Relaxed structures from a DFT study of SiBr3Cl adsorbed on Si-terminated hexagonal MoSi2(10-11)

They can include metastable forms and reference structures, such as a clean host or a free molecule. Learned potentials proposed many of the starting structures, and made any amorphous part.

A slab (Br3ClMo18Si43), relaxed in rev-vdW-DF2 with the first 27 atoms held:
65
Lattice="10.3614 0 0 -1.1248 10.3002 0 0 0 25" pbc="T T F"
Si 4.466 0.665 6
Si 9.451 2.389 6.018
Si 7.545 4.098 6
Si 2.169 5.822 6.018
Si 0.262 7.532 6
Si 5.248 9.255 6.018
Si 1.502 1.751 6.596
Si 4.58 5.184 6.596
Si 7.659 8.617 6.596
Si 7.383 1.099 7.139
Mo 5.476 2.832 7.148
Si 0.1 4.532 7.139
Mo 8.555 6.265 7.148
Si 3.179 7.965 7.139
Mo 1.273 9.699 7.148
Mo 9.818 0.487 7.717
Mo 2.536 3.92 7.717
Mo 5.614 7.354 7.717
Si 3.408 1.566 8.296
Mo 8.417 3.292 8.287
Si 6.487 4.999 8.296
Mo 1.134 6.726 8.287
Si -0.796 8.433 8.296
Mo 4.213 10.159 8.287
Si 0.491 2.657 8.839
Si 3.57 6.09 8.839
Si 6.649 9.524 8.839
Si 1.391 0.373 9.373
Si 6.364 2.105 9.431
Si 4.471 3.807 9.374
Si 9.443 5.539 9.43
Si 7.549 7.24 9.373
Si 2.16 8.972 9.431
Si 8.767 1.482 10.086
Si 1.486 4.913 10.084
Si 4.564 8.349 10.086
Mo 2.343 2.556 10.475
Mo 5.423 5.993 10.477
Mo 8.499 9.426 10.477
Si 4.274 0.841 10.593
Si 7.352 4.274 10.591
Si 0.072 7.708 10.59
Mo 6.703 0.193 11.181
Mo 9.781 3.626 11.179
Mo 2.501 7.056 11.179
Mo 5.258 3.056 11.618
Mo 8.34 6.489 11.614
Mo 1.055 9.921 11.615
Si 0.316 1.28 11.832
Si 3.394 4.714 11.832
Si 6.477 8.149 11.83
Si 7.659 2.409 12.236
Si 0.38 5.839 12.234
Si 3.455 9.272 12.235
Si 8.777 0.02 12.83
Si 3.22 1.743 12.829
Si 1.484 3.451 12.82
Si 6.307 5.176 12.828
Si 4.573 6.891 12.827
Si 9.383 8.604 12.822
Br 1.655 8.092 15.646
Br -0.361 5.116 15.87
Br 3.243 4.876 16.07
Si 1.484 6.103 16.596
Cl 1.377 6.313 18.624

A slab (Br3ClMo18Si43), relaxed in rev-vdW-DF2 with the first 27 atoms held:
65
Lattice="10.3614 0 0 -1.1248 10.3002 0 0 0 25" pbc="T T F"
Si 4.466 0.665 6
Si 9.451 2.389 6.018
Si 7.545 4.098 6
Si 2.169 5.822 6.018
Si 0.262 7.532 6
Si 5.248 9.255 6.018
Si 1.502 1.751 6.596
Si 4.58 5.184 6.596
Si 7.659 8.617 6.596
Si 7.383 1.099 7.139
Mo 5.476 2.832 7.148
Si 0.1 4.532 7.139
Mo 8.555 6.265 7.148
Si 3.179 7.965 7.139
Mo 1.273 9.699 7.148
Mo 9.818 0.487 7.717
Mo 2.536 3.92 7.717
Mo 5.614 7.354 7.717
Si 3.408 1.566 8.296
Mo 8.417 3.292 8.287
Si 6.487 4.999 8.296
Mo 1.134 6.726 8.287
Si -0.796 8.433 8.296
Mo 4.213 10.159 8.287
Si 0.491 2.657 8.839
Si 3.57 6.09 8.839
Si 6.649 9.524 8.839
Si 1.392 0.373 9.373
Si 6.364 2.105 9.431
Si 4.47 3.806 9.373
Si 9.443 5.538 9.431
Si 7.549 7.24 9.374
Si 2.161 8.972 9.43
Si 8.768 1.482 10.086
Si 1.485 4.915 10.086
Si 4.564 8.347 10.084
Mo 2.341 2.559 10.476
Mo 5.422 5.99 10.476
Mo 8.501 9.426 10.477
Si 4.275 0.841 10.59
Si 7.353 4.274 10.592
Si 0.07 7.708 10.591
Mo 6.705 0.189 11.179
Mo 9.782 3.626 11.181
Mo 2.499 7.059 11.179
Mo 5.258 3.054 11.614
Mo 8.336 6.49 11.618
Mo 1.057 9.922 11.614
Si 0.32 1.282 11.83
Si 3.395 4.714 11.832
Si 6.473 8.148 11.832
Si 7.659 2.406 12.235
Si 0.377 5.842 12.235
Si 3.459 9.273 12.234
Si 8.777 0.024 12.826
Si 3.225 1.737 12.822
Si 1.495 3.454 12.83
Si 6.299 5.176 12.829
Si 4.563 6.885 12.821
Si 9.386 8.61 12.828
Br 5.866 1.271 15.642
Br 2.72 8.598 15.872
Br 6.322 8.352 16.072
Si 4.566 9.584 16.596
Cl 4.46 9.801 18.623

A slab (Br3ClMo18Si43), relaxed in rev-vdW-DF2 with the first 27 atoms held:
65
Lattice="10.3614 0 0 -1.1248 10.3002 0 0 0 25" pbc="T T F"
Si 4.466 0.665 6
Si 9.451 2.389 6.018
Si 7.545 4.098 6
Si 2.169 5.822 6.018
Si 0.262 7.532 6
Si 5.248 9.255 6.018
Si 1.502 1.751 6.596
Si 4.58 5.184 6.596
Si 7.659 8.617 6.596
Si 7.383 1.099 7.139
Mo 5.476 2.832 7.148
Si 0.1 4.532 7.139
Mo 8.555 6.265 7.148
Si 3.179 7.965 7.139
Mo 1.273 9.699 7.148
Mo 9.818 0.487 7.717
Mo 2.536 3.92 7.717
Mo 5.614 7.354 7.717
Si 3.408 1.566 8.296
Mo 8.417 3.292 8.287
Si 6.487 4.999 8.296
Mo 1.134 6.726 8.287
Si -0.796 8.433 8.296
Mo 4.213 10.159 8.287
Si 0.491 2.657 8.839
Si 3.57 6.09 8.839
Si 6.649 9.524 8.839
Si 1.392 0.373 9.374
Si 6.365 2.105 9.429
Si 4.47 3.806 9.373
Si 9.444 5.539 9.43
Si 7.549 7.24 9.374
Si 2.16 8.971 9.431
Si 8.77 1.478 10.08
Si 1.487 4.914 10.085
Si 4.565 8.349 10.085
Mo 2.341 2.558 10.479
Mo 5.421 5.994 10.478
Mo 8.502 9.424 10.477
Si 4.275 0.84 10.591
Si 7.353 4.276 10.587
Si 0.071 7.706 10.592
Mo 6.706 0.193 11.177
Mo 9.782 3.625 11.175
Mo 2.5 7.057 11.181
Mo 5.26 3.055 11.611
Mo 8.338 6.487 11.616
Mo 1.056 9.922 11.617
Si 0.315 1.281 11.836
Si 3.397 4.713 11.835
Si 6.476 8.148 11.836
Si 7.659 2.406 12.222
Si 0.377 5.836 12.232
Si 3.456 9.272 12.232
Si 8.778 0.021 12.827
Si 3.233 1.739 12.826
Si 1.49 3.451 12.831
Si 6.306 5.167 12.824
Si 4.575 6.885 12.832
Si 9.383 8.606 12.826
Br 5.927 0.29 15.624
Br 8.362 2.964 15.608
Br 4.872 3.704 16.196
Si 6.479 2.232 16.529
Cl 6.785 1.986 18.532

A slab (Br3ClMo18Si43), relaxed in rev-vdW-DF2 with the first 27 atoms held:
65
Lattice="10.3614 0 0 -1.1248 10.3002 0 0 0 25" pbc="T T F"
Si 4.466 0.665 6
Si 9.451 2.389 6.018
Si 7.545 4.098 6
Si 2.169 5.822 6.018
Si 0.262 7.532 6
Si 5.248 9.255 6.018
Si 1.502 1.751 6.596
Si 4.58 5.184 6.596
Si 7.659 8.617 6.596
Si 7.383 1.099 7.139
Mo 5.476 2.832 7.148
Si 0.1 4.532 7.139
Mo 8.555 6.265 7.148
Si 3.179 7.965 7.139
Mo 1.273 9.699 7.148
Mo 9.818 0.487 7.717
Mo 2.536 3.92 7.717
Mo 5.614 7.354 7.717
Si 3.408 1.566 8.296
Mo 8.417 3.292 8.287
Si 6.487 4.999 8.296
Mo 1.134 6.726 8.287
Si -0.796 8.433 8.296
Mo 4.213 10.159 8.287
Si 0.491 2.657 8.839
Si 3.57 6.09 8.839
Si 6.649 9.524 8.839
Si 1.392 0.373 9.374
Si 6.364 2.105 9.43
Si 4.471 3.806 9.373
Si 9.443 5.538 9.431
Si 7.549 7.239 9.373
Si 2.16 8.972 9.431
Si 8.768 1.48 10.084
Si 1.485 4.915 10.086
Si 4.564 8.348 10.086
Mo 2.344 2.559 10.477
Mo 5.42 5.992 10.477
Mo 8.501 9.423 10.476
Si 4.274 0.841 10.591
Si 7.354 4.274 10.59
Si 0.071 7.707 10.592
Mo 6.703 0.193 11.179
Mo 9.784 3.622 11.179
Mo 2.499 7.06 11.181
Mo 5.261 3.055 11.614
Mo 8.337 6.488 11.615
Mo 1.054 9.923 11.618
Si 0.316 1.281 11.831
Si 3.399 4.716 11.83
Si 6.474 8.147 11.832
Si 7.663 2.406 12.234
Si 0.376 5.839 12.235
Si 3.456 9.275 12.235
Si 8.766 0.018 12.821
Si 3.228 1.743 12.828
Si 1.495 3.458 12.827
Si 6.304 5.171 12.823
Si 4.574 6.887 12.83
Si 9.379 8.61 12.829
Br 8.967 4.713 15.648
Br 6.92 1.757 15.87
Br 0.159 1.479 16.067
Si 8.776 2.724 16.596
Cl 8.672 2.935 18.624
